Relaxed point defects in Bi2Ga4O9 (Pbam)

Each is one defect in a periodic cell, named by the atoms that it adds and removes. Nearby atoms may have rearranged, and its site needn't be the most stable one. Unless it was free, the lattice is the bulk crystal's, which may come from another functional.

One interstitial Cu atom (Bi8CuGa16O36, charge +1), loosely relaxed in r2SCAN:
61
Lattice="7.9647 0 5.9056 -7.9647 0 5.9056 0 -8.3105 5.9056" pbc="T T T"
Ga -0.02 -0.028 1.47
O -1.085 -0.78 2.918
O 3.928 -0.063 3.154
O 0.977 -1.796 4.437
Ga -0.027 -0.022 4.354
O -2.946 -2.485 4.494
Bi -5.382 -1.437 5.814
Bi 2.575 -1.435 5.84
O -1.213 -0.574 5.85
O -2.788 -4.743 5.929
O 2.765 -3.613 5.94
Bi -1.37 -2.763 5.941
O 6.773 -0.584 5.852
Bi 1.347 -5.571 5.966
O -1.045 -6.636 7.294
O -2.974 -2.459 7.329
O -6.931 -1.704 7.287
O 1.031 -1.707 7.305
O 2.937 -5.916 7.369
Ga -3.968 -4.199 7.445
Ga 3.971 -4.177 7.445
O 4.949 -2.395 7.361
Ga -0.017 -0.028 7.366
O 0.021 -4.178 8.379
O 1.022 -7.594 8.825
Ga -1.16 -5.505 8.775
Ga -6.741 -2.784 8.78
Ga 1.181 -2.832 8.784
O -1.096 -0.798 8.838
Ga -5.191 -6.981 8.906
Ga 2.698 -6.936 8.908
O -2.909 -4.933 8.894
O 5.084 -4.904 8.876
O -5.004 -3.374 8.87
O 2.921 -3.422 8.883
Ga -2.812 -1.534 8.903
Ga 5.141 -1.372 8.914
O -3.963 -8.29 9.279
O -0.944 -6.518 10.33
O 6.959 -6.55 10.325
Ga -4.004 -4.171 10.325
Ga 3.987 -4.17 10.318
O 0.98 -1.8 10.332
Ga 0 -0.027 10.257
O -5.036 -5.867 10.399
O 2.95 -5.885 10.406
O -2.968 -2.485 10.447
Bi -2.702 -6.915 11.487
O -6.785 -7.766 11.758
O 1.158 -7.766 11.771
Bi 5.367 -6.913 11.756
O -2.832 -4.747 11.838
O 2.794 -3.633 11.846
Bi 1.396 -5.57 11.888
Bi -1.394 -2.766 11.908
O -1.175 -6.662 13.259
O 3.006 -5.959 13.265
Cu -2.685 -7.379 14.17
O 0.123 -4.193 14.291
O 1.031 -7.564 14.714
Ga -1.101 -5.427 14.723

One interstitial Cu atom (Bi8CuGa16O36, charge +3), loosely relaxed in r2SCAN:
61
Lattice="7.9647 0 5.9056 -7.9647 0 5.9056 0 -8.3105 5.9056" pbc="T T T"
Ga -0.003 -0.012 1.49
Ga 1.297 -2.681 2.918
O -1.043 -0.801 2.924
O -2.817 -2.628 4.395
Ga -0.033 -0.001 4.372
O 1.001 -1.753 4.493
Bi -5.431 -1.439 5.761
O -2.78 -4.748 5.941
Bi 2.561 -1.427 5.936
O 6.794 -0.563 5.853
O -1.218 -0.543 5.868
Bi 1.365 -5.537 6.016
O 2.773 -3.604 5.962
Bi -1.33 -2.736 5.95
O -1.037 -6.64 7.328
O -2.991 -2.393 7.258
O -6.903 -1.678 7.288
O 0.947 -1.725 7.35
O 2.971 -5.923 7.375
Ga -3.94 -4.161 7.441
Ga 4.001 -4.201 7.427
O 5.002 -2.46 7.403
O 0.183 -4.314 8.366
Ga -1.143 -5.49 8.786
O 5.096 -5.242 8.838
Ga 1.218 -2.886 8.802
O -1.419 -0.485 8.761
O 1.037 -7.6 8.855
Ga -5.175 -6.978 8.94
Ga 2.66 -6.859 8.938
O -2.864 -4.834 8.891
O 2.989 -3.429 8.898
O -4.866 -3.141 8.895
Ga -3.088 -1.596 8.892
Ga 5.183 -1.38 8.919
O 4.04 -8.181 9.095
O -3.843 -8.215 9.348
O -1.014 -6.539 10.328
O 0.863 -1.813 10.302
O 6.988 -6.512 10.383
O -4.976 -5.844 10.411
Ga 3.989 -4.204 10.357
Ga -3.962 -4.135 10.351
O 2.936 -5.86 10.452
O -2.936 -2.437 10.49
Bi -2.784 -6.933 11.417
O -6.757 -7.752 11.775
O 1.163 -7.734 11.8
Bi 5.362 -6.913 11.836
O -2.808 -4.763 11.833
Bi 1.397 -5.524 11.943
O 2.789 -3.628 11.86
Bi -1.352 -2.745 11.907
Ga 0.015 -8.307 13.25
O 3.002 -5.906 13.329
O -1.104 -6.602 13.384
Cu -2.445 -7.246 14.441
O 0.295 -4.172 14.385
O 1.058 -7.637 14.748
Ga -0.964 -5.308 14.847
Ga 0.004 -8.272 16.213

One interstitial Cu atom (Bi8CuGa16O36, charge -1), loosely relaxed in r2SCAN:
61
Lattice="7.9647 0 5.9056 -7.9647 0 5.9056 0 -8.3105 5.9056" pbc="T T T"
Ga -0.054 -0.026 1.503
Ga 1.193 -2.766 3.046
O -1.084 -0.709 2.986
O -0.052 -4.022 3.513
O -2.995 -2.361 4.453
O 1.08 -1.64 4.505
Bi 1.297 -5.547 5.871
O -2.79 -4.686 5.883
O 2.776 -3.6 5.88
Bi -1.38 -2.681 5.891
Bi -5.446 -1.438 5.889
Bi 2.664 -1.368 5.95
O 6.719 -0.635 5.899
O -1.107 -0.467 5.881
O -1.032 -6.617 7.319
O -3.003 -2.386 7.336
O -7.011 -1.823 7.342
O 1.029 -1.659 7.315
O 2.782 -5.815 7.391
Ga -3.993 -4.152 7.406
Ga 3.96 -4.229 7.388
O 5.065 -2.537 7.351
O 3.945 -0.056 8.297
O -0.072 -4.067 8.373
O 1.125 -7.674 8.791
Ga -5.131 -6.985 8.8
Ga -1.149 -5.486 8.806
O -2.924 -4.95 8.827
O 5.058 -4.976 8.847
O 2.935 -3.359 8.828
Ga 1.176 -2.8 8.774
Ga 5.15 -1.343 8.798
O -1.106 -0.675 8.808
Ga 2.774 -6.928 8.912
O -5.038 -3.379 8.866
Ga -2.815 -1.399 8.897
O 4.053 -8.276 9.513
Ga 0.067 -8.251 10.288
Ga -4 -4.21 10.284
Ga 3.967 -4.138 10.278
Ga -0.045 -0.026 10.296
O 6.903 -6.623 10.374
O -0.725 -6.396 10.38
O -5.039 -5.94 10.363
O 2.914 -5.812 10.379
O -2.9 -2.531 10.354
O 0.926 -1.836 10.373
Bi -2.748 -7.03 11.476
O -6.856 -7.782 11.809
O 1.286 -7.704 11.809
Bi 5.297 -6.905 11.807
Bi 1.241 -5.535 11.837
O -2.852 -4.793 11.771
O 2.811 -3.559 11.805
Bi -1.372 -2.837 11.805
Ga 0.051 -8.208 13.325
O -0.583 -6.323 13.282
O 2.91 -5.824 13.253
Cu -2.926 -7.317 13.931
O 1.139 -7.676 14.842
Ga -1.086 -5.434 14.817

One interstitial Cu atom (Bi8CuGa16O36, atomic moments summing to 0.8 μB), loosely relaxed in r2SCAN:
61
Lattice="7.9647 0 5.9056 -7.9647 0 5.9056 0 -8.3105 5.9056" pbc="T T T"
Ga -0.069 -0.034 1.513
Ga 1.207 -2.741 3.048
O -1.086 -0.734 3.001
O 0.003 -4.026 3.549
O -3.005 -2.366 4.461
O 1.112 -1.602 4.495
Bi 1.323 -5.555 5.902
O -2.794 -4.704 5.885
O 2.769 -3.595 5.902
Bi -1.371 -2.692 5.868
Bi -5.451 -1.45 5.909
O 6.724 -0.629 5.903
O -1.134 -0.486 5.89
Bi 2.657 -1.373 5.984
O -1.082 -6.637 7.344
O 2.905 -5.896 7.337
O 5.068 -2.534 7.343
O -3 -2.396 7.3
O -7.022 -1.817 7.347
O 1.035 -1.665 7.332
Ga -3.975 -4.151 7.409
Ga 3.986 -4.225 7.398
O -0.004 -4.133 8.402
O 3.913 -0.082 8.358
O 1.054 -7.596 8.805
Ga -5.153 -6.99 8.808
Ga -1.154 -5.487 8.816
O -2.91 -4.899 8.849
O -5.042 -3.38 8.847
O 2.934 -3.4 8.824
Ga 1.188 -2.811 8.787
Ga 5.148 -1.358 8.802
O -1.087 -0.748 8.838
Ga 2.727 -6.918 8.879
O 5.076 -4.936 8.876
Ga -2.806 -1.438 8.86
Ga 6.893 -5.392 8.988
O 4.042 -8.246 9.066
Ga 0.047 -8.255 10.308
Ga -4.025 -4.174 10.284
Ga 3.976 -4.132 10.28
Ga -0.035 -0.025 10.305
O 6.906 -6.626 10.404
O -0.816 -6.421 10.401
O -5.032 -5.93 10.359
O 2.908 -5.84 10.374
O -2.975 -2.46 10.381
O 0.964 -1.815 10.367
Bi -2.761 -6.978 11.415
O -6.845 -7.79 11.823
O 1.251 -7.699 11.839
Bi 5.304 -6.905 11.829
Bi 1.315 -5.535 11.829
O -2.858 -4.778 11.753
O 2.8 -3.589 11.8
Bi -1.385 -2.815 11.775
O 2.944 -5.841 13.247
Ga 0.03 -8.244 13.33
O -0.85 -6.428 13.356
Cu -2.625 -7.201 13.961
O 1.087 -7.605 14.823

One interstitial Cu atom (Bi8CuGa16O36, charge +2, atomic moments summing to 0.9 μB), loosely relaxed in r2SCAN:
61
Lattice="7.9647 0 5.9056 -7.9647 0 5.9056 0 -8.3105 5.9056" pbc="T T T"
Ga -0.006 -0.013 1.485
Ga 1.289 -2.711 2.906
O -1.049 -0.793 2.93
Ga -0.018 -0.004 4.369
O -2.87 -2.552 4.452
O 1.009 -1.755 4.474
Bi -5.41 -1.431 5.771
O -2.773 -4.737 5.945
Bi -1.329 -2.747 5.948
Bi 2.562 -1.43 5.918
O 6.786 -0.563 5.862
O -1.207 -0.547 5.869
Bi 1.372 -5.549 6.012
O 2.776 -3.603 5.972
O -1.047 -6.639 7.325
O -2.967 -2.417 7.292
O -6.896 -1.672 7.296
O 0.968 -1.712 7.343
O 2.986 -5.934 7.381
Ga -3.946 -4.17 7.449
Ga 3.998 -4.186 7.449
O 4.991 -2.43 7.401
O 0.126 -4.265 8.381
O 1.019 -7.568 8.844
Ga -1.148 -5.495 8.788
Ga 1.207 -2.866 8.799
O -1.311 -0.566 8.818
Ga -5.171 -6.974 8.941
Ga 2.682 -6.906 8.935
O 5.094 -5.086 8.87
O -2.876 -4.866 8.901
O 2.966 -3.415 8.9
O -4.901 -3.22 8.891
Ga -2.974 -1.573 8.907
Ga 5.171 -1.365 8.927
O 3.983 -8.275 9.098
O -3.89 -8.244 9.328
O -0.981 -6.526 10.339
Ga 4.007 -4.191 10.339
O 0.897 -1.806 10.316
O 6.985 -6.504 10.355
O 2.955 -5.872 10.437
O -5.014 -5.832 10.406
Ga -3.978 -4.149 10.35
O -2.943 -2.458 10.489
Bi -2.694 -6.905 11.521
O -6.769 -7.755 11.765
O 1.173 -7.744 11.794
Bi 5.371 -6.898 11.802
O -2.807 -4.74 11.845
Bi 1.41 -5.533 11.921
O 2.802 -3.623 11.856
Bi -1.357 -2.745 11.922
Ga 0.002 -8.301 13.27
O -1.121 -6.601 13.306
O 3.012 -5.922 13.312
O 0.244 -4.162 14.341
Cu -2.482 -7.287 14.45
O 1.057 -7.607 14.741
Ga -1.004 -5.333 14.774
Ga -0.008 -8.295 16.188

One Ga vacancy (Bi16Ga31O72, net moment 1 μB), relaxed in r2SCAN:
119
Lattice="0 0 11.8112 -7.9647 8.3105 5.9056 0 -16.621 -11.8112" pbc="T T T"
O -1.02 -14.892 -10.428
Ga -1.37 -14.052 -8.867
O -2.941 -13.189 -8.924
O -0.068 -12.624 -8.511
Ga -3.953 -12.443 -7.458
O -2.861 -10.764 -7.397
O -1.108 -14.967 -7.33
Bi -5.346 -9.693 -5.969
O -1.135 -8.862 -6.002
O -2.784 -13.058 -5.939
Bi -1.36 -11.041 -5.885
O -0.933 -6.476 -4.556
O -1.066 -14.965 -4.493
O -2.947 -10.704 -4.493
Ga -3.968 -12.463 -4.437
Ga -7.905 -8.3 -4.414
Ga -0.001 -8.244 -4.422
O -1.167 -8.861 -3.053
Ga -1.143 -13.815 -3.034
O -2.899 -13.255 -3.009
Ga -2.814 -9.626 -2.963
O -6.927 -7.453 -2.963
Ga -1.124 -5.498 -2.97
Ga -5.156 -6.95 -2.891
O -2.874 -4.943 -2.924
O -4.085 -8.383 -2.561
Ga -3.928 -12.472 -1.571
O -0.978 -14.822 -1.47
O -2.856 -10.791 -1.508
Ga -7.933 -8.299 -1.535
O -0.98 -6.575 -1.456
Ga -3.949 -4.117 -1.501
O -5.005 -5.806 -1.419
O -2.918 -2.381 -1.432
Bi -2.666 -6.814 -0.179
O -2.812 -13.032 -0.021
Bi -1.345 -10.989 -0.042
Bi -5.332 -9.691 -0.043
O -1.261 -8.82 0.009
O -6.762 -7.714 -0.017
O -2.805 -4.662 -0.011
O -5.151 -3.542 0.025
Bi -1.355 -2.707 -0.013
O -1.133 -0.534 -0.025
Bi -6.555 -5.515 0.082
Bi -5.345 -1.367 0.083
O -3.035 -10.657 1.397
Ga -0.205 -7.992 1.429
O -1.186 -6.412 1.405
O -2.92 -2.405 1.421
O -6.991 -1.685 1.395
Ga -4.004 -12.404 1.466
Ga -7.928 -8.316 1.497
O -4.952 -5.862 1.451
Ga -3.989 -4.087 1.56
O -7.889 -4.247 2.411
O -3.796 0.179 2.521
O -0.959 -9.098 2.811
Ga -2.762 -9.64 2.925
O -6.847 -7.536 2.91
O -5.101 -3.277 2.947
Ga -6.886 -2.799 2.934
Ga -2.775 -1.28 2.904
O -1.005 -0.754 2.922
Ga -5.14 1.353 2.858
Ga -5.112 -6.916 2.991
Ga -1.259 -5.374 2.955
O -2.972 -4.775 3.016
O -6.838 0.661 2.96
O -3.856 -8.216 3.236
O -7.908 4.159 3.179
Ga -7.903 -8.231 4.375
O -1.016 -6.586 4.361
Ga -4.078 -3.941 4.438
O -2.956 -2.304 4.444
Ga -7.928 -0.104 4.374
O -4.953 2.385 4.404
O -5.007 -5.785 4.459
O -7.473 -1.972 4.451
Bi -2.555 -6.834 5.814
O -2.738 -4.686 5.841
Bi -1.349 -2.721 5.777
Bi -6.549 2.684 5.77
O -6.733 -7.735 5.895
O -1.137 -0.568 5.887
O -6.866 0.539 5.935
Bi -2.64 1.357 5.936
O -5.124 4.732 5.854
Bi -6.44 -5.474 5.986
O -5.131 -3.624 6.045
O -4.97 2.408 7.267
O -6.872 6.607 7.323
O -4.882 -5.966 7.37
Ga -3.849 -4.174 7.398
O -2.765 -2.499 7.356
O -7.675 -3.747 8.064
Bi -6.034 -1.807 8.199
O -4.266 -0.311 8.733
O -6.892 0.738 8.746
O -4.91 -3.39 8.838
Ga -2.709 -1.397 8.822
Ga -5.156 1.374 8.773
O -5.008 4.894 8.819
Ga -6.731 5.533 8.834
O -1.054 -0.666 8.87
O -7.933 4.188 8.962
O -6.721 -1.592 10.226
Ga -7.937 0.006 10.237
O -4.962 2.38 10.307
O -6.875 6.635 10.33
Bi -6.573 2.777 11.705
O -5.139 4.749 11.718
O -6.777 0.614 11.766
Bi -2.569 1.427 11.759
O -5.091 2.52 13.208
O -6.921 6.577 13.22
O -5.023 4.943 14.752
Ga -6.758 5.528 14.755
O -6.906 6.638 16.245

One interstitial He atom (Bi8Ga16HeO36), relaxed in r2SCAN with the lattice free:
61
Lattice="-7.9353 -0.0125 -5.9199 7.9353 0.0125 -5.92 -0.0133 -8.3575 5.92" pbc="T T T"
Ga 0.008 -0.036 -10.379
O -1.091 -0.768 -8.955
O 3.982 -0.044 -8.636
O -3.953 -0.056 -8.292
O 0.888 -1.884 -7.457
Ga -0.033 -0.041 -7.517
O -2.897 -2.556 -7.347
Bi 2.511 -1.552 -6.13
Bi -5.324 -1.487 -6.005
O -1.186 -0.617 -5.982
O 6.785 -0.573 -6.006
Bi 1.391 -5.656 -5.855
O -2.772 -4.765 -5.905
O 2.788 -3.693 -5.905
Bi -1.375 -2.802 -5.855
He 3.982 -0.044 -4.683
O -1.037 -6.683 -4.551
O 1.053 -1.775 -4.551
O 2.974 -5.985 -4.453
O -2.958 -2.472 -4.453
O -6.891 -1.745 -4.543
Ga 0.021 -0.064 -4.459
Ga -3.964 -4.24 -4.375
Ga 3.98 -4.218 -4.375
O 4.949 -2.418 -4.444
O 0.008 -4.229 -3.279
Ga -6.774 -2.896 -3.093
O 1.052 -7.654 -3.005
Ga -1.168 -5.589 -3.039
O -2.905 -4.993 -2.952
O 2.921 -3.465 -2.952
Ga 1.184 -2.869 -3.039
O -1.036 -0.804 -3.005
Ga -5.112 -7.068 -2.875
Ga 2.788 -7.044 -2.927
O 5.048 -4.988 -2.949
O -5.032 -3.47 -2.949
Ga -2.772 -1.413 -2.927
Ga 5.128 -1.39 -2.875
Ga 0.062 -0.06 -1.597
O -1.02 -6.642 -1.502
O 7.063 -6.562 -1.537
Ga -3.953 -4.237 -1.515
Ga 3.969 -4.22 -1.515
O 1.036 -1.815 -1.502
O -5.023 -5.914 -1.427
O 2.935 -5.932 -1.435
O -2.919 -2.525 -1.435
Bi 5.44 -6.893 -0.21
O -6.733 -7.853 -0.062
O 1.166 -7.873 -0.086
Bi -2.595 -6.984 -0.085
O -2.782 -4.783 0.026
O 2.798 -3.674 0.026
Bi 1.412 -5.689 0.07
Bi -1.396 -2.769 0.07
O -1.029 -6.726 1.377
O 3.002 -6.027 1.476
O 0.008 -4.229 2.454
Ga -1.145 -5.574 2.827
O 1.107 -7.69 2.885
